Relaxed point defects in CoSi2 (Fm-3m)

Each is one defect in a periodic cell, named by the atoms that it adds and removes. Nearby atoms may have rearranged, and its site needn't be the most stable one. Unless it was free, the lattice is the bulk crystal's, which may come from another functional.

One interstitial F atom (Co27FSi54), relaxed in r2SCAN with the lattice free:
82
Lattice="7.9369 0 -8.0189 -7.9369 -8.0188 0 15.8738 16.0376 -16.0377" pbc="T T T"
Si 19.866 12.066 -22.717
Co 15.904 10.682 -21.401
Si 14.565 9.362 -20.066
Si 17.213 12.027 -20.056
Si 19.827 12.027 -20.056
Si 19.866 14.688 -20.095
Co 15.833 8.017 -18.688
Co 15.904 13.372 -18.711
Si 11.898 6.545 -17.519
Si 11.898 9.49 -17.519
Si 9.284 6.668 -17.396
Si 14.493 6.695 -17.369
Si 14.493 9.34 -17.369
Si 17.186 9.347 -17.376
Si 14.565 12.037 -17.391
Si 17.188 12.003 -17.369
Co 10.614 5.285 -16.046
Co 7.98 8.017 -16.046
F 11.09 8.017 -16.046
Co 13.058 8.017 -16.046
Co 15.833 10.659 -16.046
Si 9.249 1.328 -14.717
Si 6.628 4.019 -14.702
Si 9.251 3.984 -14.724
Si 6.642 6.687 -14.716
Si 9.284 6.668 -14.697
Si 14.493 6.695 -14.724
Si 14.493 9.34 -14.724
Si 9.284 9.367 -14.697
Si 11.898 6.545 -14.574
Si 11.898 9.49 -14.574
Co 7.896 -0.001 -13.405
Co 7.967 5.353 -13.382
Co 5.323 2.716 -13.329
Co 10.614 8.017 -13.314
Si 3.992 -1.35 -11.998
Si 3.992 1.347 -11.998
Si 6.628 1.343 -12.027
Si 6.674 4.008 -12.037
Si 9.276 4.008 -12.037
Si 11.89 4.008 -12.037
Si 6.628 6.673 -12.047
Si 9.251 6.695 -12.013
Si 9.251 9.34 -12.013
Co 5.314 -0.001 -10.686
Co 7.967 2.663 -10.692
Co 5.324 5.3 -10.745
Co 10.576 5.355 -10.69
Co 10.576 10.68 -10.69
Si 3.992 -3.971 -9.376
Si 3.974 -1.33 -9.356
Si 3.974 1.328 -9.356
Si 6.642 1.329 -9.358
Si 3.992 3.969 -9.376
Si 6.628 3.998 -9.372
Si 9.249 6.688 -9.357
Si 9.251 4.032 -9.35
Co 2.677 -5.288 -8.028
Co 2.644 -0.001 -8.028
Co 5.314 2.657 -8.028
Co 7.896 5.376 -8.028
Si -1.294 -6.69 -6.697
Si -1.309 -4.021 -6.683
Si 1.314 -3.987 -6.705
Si 1.312 -1.33 -6.698
Si 3.974 -1.33 -6.699
Si 3.974 1.328 -6.699
Si 3.992 3.969 -6.679
Co 2.639 -2.664 -5.365
Co 5.314 -0.001 -5.369
Co 2.639 2.661 -5.365
Co -2.613 -2.719 -5.31
Si 3.992 1.347 -4.057
Si -1.263 -4.011 -4.018
Si -1.309 -1.345 -4.008
Si 1.314 -1.324 -4.042
Si 1.314 1.321 -4.042
Co -2.613 -5.303 -2.726
Co 2.677 -0.001 -2.741
Si -6.59 -6.671 -1.358
Si -1.294 -1.331 -1.339
Co -2.623 -2.66 -0.009
